Relaxed point defects in TaPd5Au2 (I4/mmm)

Each is one defect in a periodic cell, named by the atoms that it adds and removes. Nearby atoms may have rearranged, and its site needn't be the most stable one. Unless it was free, the lattice is the bulk crystal's, which may come from another functional.

One Ta vacancy (Au18Pd45Ta8), relaxed in r2SCAN:
71
Lattice="5.9894 5.9894 7.8969 5.9894 -5.9894 7.8969 23.9576 0 15.7938" pbc="T T T"
Pd 2.015 0 1.827
Au 3.981 0 3.986
Pd 5.989 0 6.031
Pd 8.016 -3.963 7.897
Ta 5.989 -2.03 7.897
Ta 9.96 -2.019 7.897
Pd 7.986 0 7.897
Pd 11.979 0 7.897
Ta 5.989 2.03 7.897
Ta 9.96 2.019 7.897
Pd 8.016 3.963 7.897
Pd 9.999 -3.985 9.765
Pd 7.994 -1.98 9.765
Pd 11.979 -1.984 9.759
Pd 9.995 0 9.759
Pd 13.962 0 9.759
Pd 7.994 1.98 9.765
Pd 11.979 1.984 9.759
Pd 9.999 3.985 9.765
Au 11.979 -3.981 11.808
Au 11.979 0 11.849
Au 15.959 0 11.808
Au 11.979 3.981 11.808
Au 9.986 -1.993 11.921
Au 13.971 -1.993 11.921
Au 9.986 1.993 11.921
Au 13.971 1.993 11.921
Pd 13.984 -4.009 13.926
Pd 15.988 -2.005 13.926
Pd 17.968 0 13.928
Pd 15.988 2.005 13.926
Pd 13.984 4.009 13.926
Pd 11.979 -2.015 13.967
Pd 13.993 0 13.967
Pd 11.979 2.015 13.967
Ta 19.987 -3.97 15.794
Pd 17.968 -1.997 15.794
Pd 21.931 -2.027 15.794
Ta 15.938 0 15.794
Ta 19.999 0 15.794
Pd 17.968 1.997 15.794
Pd 21.931 2.027 15.794
Ta 19.987 3.97 15.794
Pd 23.958 -2.015 17.62
Pd 21.943 0 17.62
Pd 23.958 2.015 17.62
Pd 21.953 -4.009 17.661
Pd 19.948 -2.005 17.661
Pd 17.968 0 17.66
Pd 19.948 2.005 17.661
Pd 21.953 4.009 17.661
Au 21.965 -1.993 19.666
Au 25.95 -1.993 19.666
Au 23.958 0 19.738
Au 21.965 1.993 19.666
Au 25.95 1.993 19.666
Au 23.958 -3.981 19.779
Au 19.977 0 19.779
Au 23.958 3.981 19.779
Pd 25.938 -3.985 21.823
Pd 23.958 -1.984 21.829
Pd 27.942 -1.98 21.823
Pd 21.974 0 21.829
Pd 25.941 0 21.829
Pd 23.958 1.984 21.829
Pd 27.942 1.98 21.823
Pd 25.938 3.985 21.823
Pd 27.95 0 23.691
Pd 29.947 0 25.557
Au 31.956 0 27.602
Pd 33.922 0 29.761

One interstitial He atom (Au18HePd45Ta9), relaxed in r2SCAN with the lattice free:
73
Lattice="-5.9831 -5.9831 7.9989 5.9831 -5.9831 7.9989 -23.9323 0 15.9978" pbc="T T T"
Au -1.949 -1.949 3.886
Pd -1.99 -3.99 6.113
Pd 1.99 -3.99 6.113
Pd -3.99 -1.99 6.113
Pd -3.982 -3.982 7.959
Pd 0 -4.031 8.018
Ta -9.958 -2.008 8.021
Pd -8.085 -5.983 9.769
Pd -3.881 -5.983 9.769
Pd -5.983 -3.881 9.769
Pd 0 -5.983 9.889
Pd -9.969 -3.974 9.876
Pd -11.966 -1.997 9.872
He -5.983 -5.983 10.488
Au 0 -7.968 11.918
Au -4.034 -7.932 11.885
Au -11.966 -3.999 11.918
Au -7.932 -4.034 11.885
Au -9.952 -5.983 12.066
Au -2.014 -5.983 12.066
Au -13.978 -2.012 12.056
Au -5.983 -5.983 12.547
Pd 0 -9.963 14.081
Pd -1.993 -7.973 14.112
Pd -11.966 -5.983 14.082
Pd -13.959 -3.993 14.112
Pd -9.973 -3.993 14.112
Pd -15.959 -1.993 14.112
Pd -5.983 -8.048 14.209
Pd -8.048 -5.983 14.209
Pd -3.918 -5.983 14.209
Pd -2.001 -9.965 15.958
Ta -11.966 -7.954 15.966
Ta -7.991 -7.991 16.02
Pd -17.949 -5.983 16.007
Pd -13.918 -5.983 16.016
Pd -10.014 -5.983 16.016
Ta -19.958 -3.975 16.02
Ta -15.941 -3.975 16.02
Ta -11.966 -4.012 15.966
Pd -23.932 -2.102 17.768
Pd -7.98 -9.957 17.875
Pd -13.976 -7.98 17.875
Pd -9.957 -7.98 17.875
Pd -19.946 -5.983 17.871
Pd -15.952 -5.983 17.871
Pd -11.966 -5.983 17.888
Pd -21.923 -3.986 17.875
Pd -17.949 -3.986 17.871
Au -10.017 -10.017 19.884
Au -21.948 -5.983 19.917
Au -17.949 -5.983 19.91
Au -13.951 -5.983 19.917
Au -15.937 -7.995 20.055
Au -11.966 -7.997 20.065
Au -23.932 -3.969 20.065
Au -19.961 -3.971 20.055
Pd -17.949 -7.986 22.08
Pd -13.956 -7.976 22.111
Pd -23.932 -5.983 22.081
Pd -19.952 -5.983 22.08
Pd -15.946 -5.983 22.08
Pd -11.966 -9.901 22.208
Ta -17.949 -5.983 23.843
Pd -19.951 -7.984 23.957
Pd -15.948 -7.984 23.957
Pd -23.932 -7.935 24.015
Ta -25.903 -5.983 23.965
Ta -21.961 -5.983 23.965
Pd -19.959 -9.969 25.874
Pd -25.929 -7.993 25.874
Pd -21.935 -7.993 25.874
Au -21.92 -9.954 28.053

One interstitial Be atom (Au18BePd45Ta9), relaxed in r2SCAN with the lattice free:
73
Lattice="-5.9813 -5.9813 8.0005 5.9813 -5.9813 8.0005 -23.9253 0 16.001" pbc="T T T"
Au -1.989 -2.013 3.91
Pd -1.992 -4.013 6.121
Pd 2.015 -4.013 6.121
Pd -3.989 -2.016 6.121
Pd -3.971 -3.995 7.994
Pd 0.012 -4.019 8.013
Ta -9.929 -2.034 8.019
Ta -5.97 -1.995 7.98
Pd -8.001 -5.994 9.836
Pd -3.938 -5.994 9.836
Pd -5.97 -3.962 9.836
Pd 0.012 -5.994 9.879
Pd -9.96 -3.997 9.873
Pd -11.951 -2.009 9.865
Au -5.97 -5.994 11.748
Au -3.969 -7.994 11.91
Au 0.012 -8.001 11.919
Au -11.951 -3.986 11.919
Au -7.97 -3.993 11.91
Au -9.981 -5.994 12.046
Au -1.959 -5.994 12.046
Au -13.942 -2.003 12.075
Be -5.97 -5.994 13.896
Pd 0.012 -9.99 14.126
Pd -5.97 -8.103 14.095
Pd -1.969 -7.997 14.122
Pd -11.951 -5.994 14.111
Pd -8.079 -5.994 14.095
Pd -3.86 -5.994 14.095
Pd -13.932 -3.99 14.122
Pd -9.971 -3.99 14.122
Pd -15.929 -1.993 14.122
Pd -1.987 -9.976 15.994
Ta -7.992 -8.016 16.02
Pd -17.932 -5.994 16.048
Pd -13.926 -5.994 16.013
Pd -9.976 -5.994 16.013
Ta -19.954 -3.972 16.02
Ta -15.91 -3.972 16.02
Ta -11.951 -4.011 15.98
Pd -23.914 -2.044 17.836
Pd -7.961 -9.978 17.874
Pd -13.948 -7.984 17.874
Pd -9.954 -7.984 17.874
Pd -19.929 -5.994 17.866
Pd -15.936 -5.994 17.866
Pd -11.951 -5.994 17.879
Pd -21.917 -4.003 17.874
Pd -17.932 -3.997 17.866
Au -9.95 -9.974 19.911
Au -21.906 -5.994 19.919
Au -17.932 -5.994 19.913
Au -13.959 -5.994 19.919
Au -11.951 -7.964 20.046
Au -23.914 -4.024 20.046
Au -15.942 -7.984 20.075
Au -19.923 -4.003 20.075
Pd -11.951 -9.865 22.095
Pd -17.932 -7.978 22.126
Pd -13.955 -7.974 22.122
Pd -23.914 -5.994 22.111
Pd -19.917 -5.994 22.126
Pd -15.948 -5.994 22.126
Pd -23.914 -7.968 24.014
Pd -19.931 -7.992 23.995
Pd -15.934 -7.992 23.995
Ta -25.896 -5.994 23.981
Ta -21.931 -5.994 23.981
Ta -17.932 -5.994 23.995
Pd -19.93 -9.984 25.874
Pd -25.905 -7.991 25.874
Pd -21.923 -7.991 25.874
Au -21.923 -9.984 28.076

One interstitial F atom (Au18FPd45Ta9), relaxed in r2SCAN with the lattice free:
73
Lattice="-6.0319 -6.0319 7.9018 6.0319 -6.0319 7.9018 -24.1274 0 15.8035" pbc="T T T"
Au -1.988 -2.001 3.859
Pd -2.012 -4.022 6.064
Pd 2.032 -4.022 6.064
Pd -4.01 -2.024 6.064
Pd -8.011 -4.045 7.932
Pd -4.033 -4.045 7.932
Pd 0.01 -4.036 7.894
Ta -10.048 -2.008 7.912
F -6.022 -6.034 9.635
Pd -12.054 -1.987 9.749
Pd -8.361 -6.034 9.791
Pd -3.682 -6.034 9.791
Pd 0.01 -6.034 9.762
Pd -10.089 -3.949 9.757
Pd -6.022 -3.694 9.791
Au 0.01 -8.05 11.791
Au -4.023 -8.033 11.761
Au -12.054 -4.018 11.791
Au -8.02 -4.036 11.761
Au -14.069 -2.018 11.923
Au -10.067 -6.034 11.964
Au -1.977 -6.034 11.964
Au -6.022 -6.034 12.154
Pd 0.01 -10.029 13.934
Pd -12.054 -6.034 13.925
Pd -6.022 -8.078 13.972
Pd -2.002 -8.056 13.966
Pd -8.066 -6.034 13.972
Pd -3.977 -6.034 13.972
Pd -14.065 -4.012 13.966
Pd -10.042 -4.012 13.966
Pd -16.064 -2.014 13.966
Ta -12.054 -7.998 15.801
Ta -8.028 -8.04 15.814
Pd -14.052 -6.034 15.796
Pd -10.055 -6.034 15.796
Pd -6.022 -6.034 15.78
Ta -12.054 -4.07 15.801
Ta -20.091 -4.028 15.814
Ta -16.08 -4.028 15.814
Pd -22.128 -1.991 15.833
Pd -7.986 -9.981 17.659
Pd -14.139 -7.998 17.659
Pd -9.969 -7.998 17.659
Pd -20.071 -6.034 17.651
Pd -16.1 -6.034 17.651
Pd -12.054 -6.034 17.663
Pd -22.033 -4.07 17.659
Pd -18.086 -4.049 17.651
Pd -24.117 -2.342 17.693
Au -10.055 -10.067 19.663
Au -22.101 -6.034 19.693
Au -18.086 -6.034 19.707
Au -14.07 -6.034 19.693
Au -16.07 -8.05 19.825
Au -20.101 -4.018 19.825
Au -12.054 -8.021 19.866
Au -24.117 -4.047 19.866
Pd -18.086 -8.071 21.835
Pd -24.117 -6.034 21.827
Pd -20.122 -6.034 21.835
Pd -16.049 -6.034 21.835
Pd -12.054 -10.022 21.874
Pd -14.076 -8.046 21.868
Ta -18.086 -6.034 23.464
Pd -24.117 -8.032 23.698
Pd -20.075 -8.023 23.735
Ta -26.081 -6.034 23.702
Ta -22.153 -6.034 23.702
Pd -20.17 -10.102 25.56
Pd -26.082 -8.119 25.56
Pd -22.153 -8.119 25.56
Au -22.102 -10.05 27.727

One interstitial O atom (Au18OPd45Ta9), relaxed in r2SCAN with the lattice free:
73
Lattice="-5.9453 -6.029 7.9754 5.9453 -6.0291 7.9754 -23.7812 0 15.9508" pbc="T T T"
Au -1.98 -1.949 3.988
Pd -1.98 -4.018 6.099
Pd 1.966 -4.018 6.097
Pd -3.965 -2.003 6.121
Ta -5.953 -6.008 7.972
Ta -1.98 -6.024 7.972
Ta 1.993 -6.008 7.972
Pd -3.944 -4.018 7.972
Pd -0.016 -4.018 7.972
Ta -5.953 -2.028 7.972
Pd -3.965 -6.034 9.823
Pd 0.004 -6.034 9.823
Pd -9.924 -4.018 9.847
Pd -5.927 -4.018 9.847
Pd -11.886 -2.003 9.823
Pd -7.926 -5.959 9.916
Au -3.972 -8.044 11.881
Au 0.012 -8.044 11.881
Au -11.886 -4.018 11.853
Au -7.926 -4.018 11.938
Au -1.98 -6.088 11.956
Au -9.918 -6.022 12.038
Au -5.934 -6.022 12.038
Au -13.871 -1.949 11.956
Pd -13.871 -4.018 13.771
Pd -1.98 -8.107 14.004
Pd 0.018 -10.047 14.072
Pd -5.941 -8.032 14.096
Pd -11.904 -6.036 14.053
Pd -7.926 -6.017 14.104
Pd -3.947 -6.036 14.053
Pd -9.929 -4.018 14.078
Pd -15.838 -2.001 14.053
Pd -1.98 -10.047 15.947
Ta -3.953 -8.058 15.947
Ta -7.926 -8.042 15.947
Pd -13.871 -6.284 15.947
Pd -17.8 -6.015 15.947
Pd -9.942 -6.015 15.947
Ta -15.895 -4.018 15.947
O -13.871 -4.018 15.947
Pd -17.8 -2.022 15.947
Pd -7.926 -10.047 17.82
Pd -9.91 -8.032 17.798
Pd -19.816 -6.017 17.791
Pd -15.838 -6.036 17.841
Pd -11.904 -6.036 17.841
Pd -21.82 -4.018 17.817
Pd -17.812 -4.018 17.817
Pd -23.795 -2.001 17.841
Pd -13.871 -8.107 17.891
Au -9.911 -10.047 19.828
Au -13.871 -6.088 19.938
Au -21.808 -6.022 19.857
Au -17.824 -6.022 19.857
Au -15.863 -8.044 20.013
Au -11.879 -8.044 20.013
Au -23.776 -4.018 20.042
Au -19.816 -4.018 19.957
Pd -17.849 -8.03 22.029
Pd -19.816 -5.959 21.979
Pd -11.867 -10.047 22.053
Pd -13.871 -8.049 22.08
Pd -23.777 -6.034 22.072
Pd -15.856 -6.034 22.072
Ta -17.792 -10.047 23.923
Ta -13.871 -10.047 23.923
Pd -15.887 -8.051 23.923
Pd -19.816 -7.781 23.923
Pd -25.761 -8.049 25.766
Pd -21.783 -8.03 25.817
Pd -19.816 -10.047 26.099
Au -21.801 -10.047 28.017

One interstitial B atom (Au18BPd45Ta9), relaxed in r2SCAN with the lattice free:
73
Lattice="-5.9759 -5.9759 8.0088 5.9759 -5.9759 8.0088 -23.9036 0 16.0176" pbc="T T T"
Au -1.992 -1.992 4.152
Pd -1.992 -4.008 6.145
Pd 1.998 -3.979 6.119
Pd -4.008 -1.992 6.145
Ta -5.927 -5.927 7.947
Ta 1.943 -5.927 7.947
Pd -3.987 -3.988 7.999
Pd 0.004 -3.988 7.999
Ta -9.948 -1.992 8.015
Ta -5.987 -1.992 8.015
Pd -3.982 -5.971 9.874
Pd -0.001 -5.971 9.874
Pd -7.968 -5.92 9.915
Pd -9.964 -3.983 9.874
Pd -5.971 -3.983 9.874
Pd -11.956 -1.992 9.867
Au -3.963 -7.968 11.938
Au -0.021 -7.968 11.938
Au -11.958 -3.978 11.919
Au -7.968 -3.963 11.938
Au -9.979 -5.957 12.104
Au -5.957 -5.957 12.104
Au -1.992 -5.965 12.082
Au -13.944 -1.992 12.082
Pd -0.006 -9.955 14.128
Pd -1.992 -7.968 14.135
Pd -11.958 -5.981 14.128
Pd -3.978 -5.981 14.128
Pd -13.944 -3.983 14.136
Pd -9.955 -3.978 14.128
Pd -15.934 -1.992 14.136
Pd -5.951 -7.968 14.154
Pd -7.968 -5.952 14.154
Pd -1.992 -9.962 16.002
Ta -7.968 -7.968 16.001
Pd -13.944 -5.974 16.002
Pd -9.963 -5.972 16.007
Pd -5.972 -5.972 16.007
Ta -19.919 -3.973 16.024
Ta -15.984 -4.033 15.956
Ta -11.903 -4.033 15.956
Pd -17.926 -1.992 16.002
Pd -7.968 -9.955 17.876
Pd -13.944 -7.968 17.884
Pd -9.955 -7.968 17.876
Pd -19.919 -5.981 17.876
Pd -15.94 -5.977 17.883
Pd -11.947 -5.977 17.883
Pd -21.91 -3.989 17.883
Pd -17.929 -3.989 17.883
Pd -23.848 -1.992 17.924
Au -9.953 -9.954 19.928
Au -21.905 -5.982 19.928
Au -17.934 -5.982 19.928
Au -13.944 -5.997 19.947
Au -15.947 -7.968 20.091
Au -11.941 -7.968 20.091
Au -23.884 -4.003 20.113
Au -19.919 -3.995 20.091
Pd -11.956 -9.954 22.136
Pd -17.929 -7.968 22.145
Pd -13.944 -7.968 22.144
Pd -23.908 -5.982 22.136
Pd -19.919 -5.977 22.145
Pd -15.931 -5.982 22.136
Pd -19.919 -7.968 23.981
Pd -15.937 -7.968 24.011
Ta -25.895 -5.987 24.033
Pd -19.919 -10.016 25.932
Pd -25.895 -7.968 25.893
Pd -21.967 -7.968 25.932
B -19.919 -7.968 26.059
Au -21.931 -9.979 28.122

One interstitial N atom (Au18NPd45Ta9), relaxed in r2SCAN with the lattice free:
73
Lattice="-5.9559 -6.0129 7.9718 5.9559 -6.0129 7.9718 -23.8237 0 15.9437" pbc="T T T"
Au -1.984 -1.958 3.968
Pd -1.984 -4.008 6.1
Pd 1.974 -4.008 6.096
Pd -3.968 -2 6.111
Ta -5.959 -6.005 7.968
Ta -1.984 -6.01 7.968
Ta 1.991 -6.005 7.968
Pd -3.958 -4.008 7.968
Pd -0.01 -4.008 7.968
Ta -5.959 -2.01 7.968
Pd -3.968 -6.015 9.826
Pd 0 -6.015 9.826
Pd -9.938 -4.008 9.841
Pd -5.942 -4.008 9.841
Pd -11.912 -2 9.826
Pd -7.94 -5.964 9.88
Au -3.975 -8.022 11.886
Au 0.007 -8.022 11.886
Au -11.911 -4.008 11.859
Au -7.94 -4.008 11.908
Au -1.984 -6.057 11.969
Au -9.931 -6.006 12.023
Au -5.949 -6.006 12.023
Au -13.896 -1.958 11.969
Pd -13.896 -4.008 13.83
Pd -1.984 -8.064 14.028
Pd -11.906 -6.028 14.043
Pd -3.973 -6.028 14.043
Pd -15.885 -1.987 14.043
Pd 0.014 -10.02 14.068
Pd -5.956 -8.013 14.083
Pd -7.94 -6.004 14.084
Pd -9.935 -4.008 14.063
Pd -1.984 -10.02 15.94
Ta -7.94 -8.018 15.94
Ta -3.965 -8.023 15.94
Pd -13.896 -6.191 15.94
Pd -17.854 -6.005 15.94
Pd -9.937 -6.005 15.94
Ta -15.916 -4.008 15.94
N -13.896 -4.008 15.94
Pd -17.854 -2.01 15.94
Pd -7.94 -10.02 17.809
Pd -9.923 -8.013 17.798
Pd -19.852 -6.004 17.797
Pd -15.885 -6.028 17.837
Pd -11.906 -6.028 17.837
Pd -21.847 -4.008 17.818
Pd -17.857 -4.008 17.818
Pd -23.818 -1.987 17.837
Pd -13.896 -8.064 17.852
Au -9.925 -10.02 19.83
Au -13.896 -6.057 19.912
Au -21.843 -6.006 19.857
Au -17.861 -6.006 19.857
Au -15.887 -8.022 19.995
Au -11.905 -8.022 19.995
Au -23.823 -4.008 20.022
Au -19.852 -4.008 19.972
Pd -11.901 -10.02 22.034
Pd -17.862 -8 22.015
Pd -19.852 -5.964 22
Pd -13.896 -8.024 22.056
Pd -23.824 -6.015 22.055
Pd -15.879 -6.015 22.055
Ta -17.832 -10.02 23.912
Ta -13.896 -10.02 23.912
Pd -15.893 -8.023 23.912
Pd -19.852 -7.837 23.912
Pd -25.808 -8.024 25.769
Pd -21.841 -8 25.809
Pd -19.852 -10.02 26.022
Au -21.837 -10.02 27.994
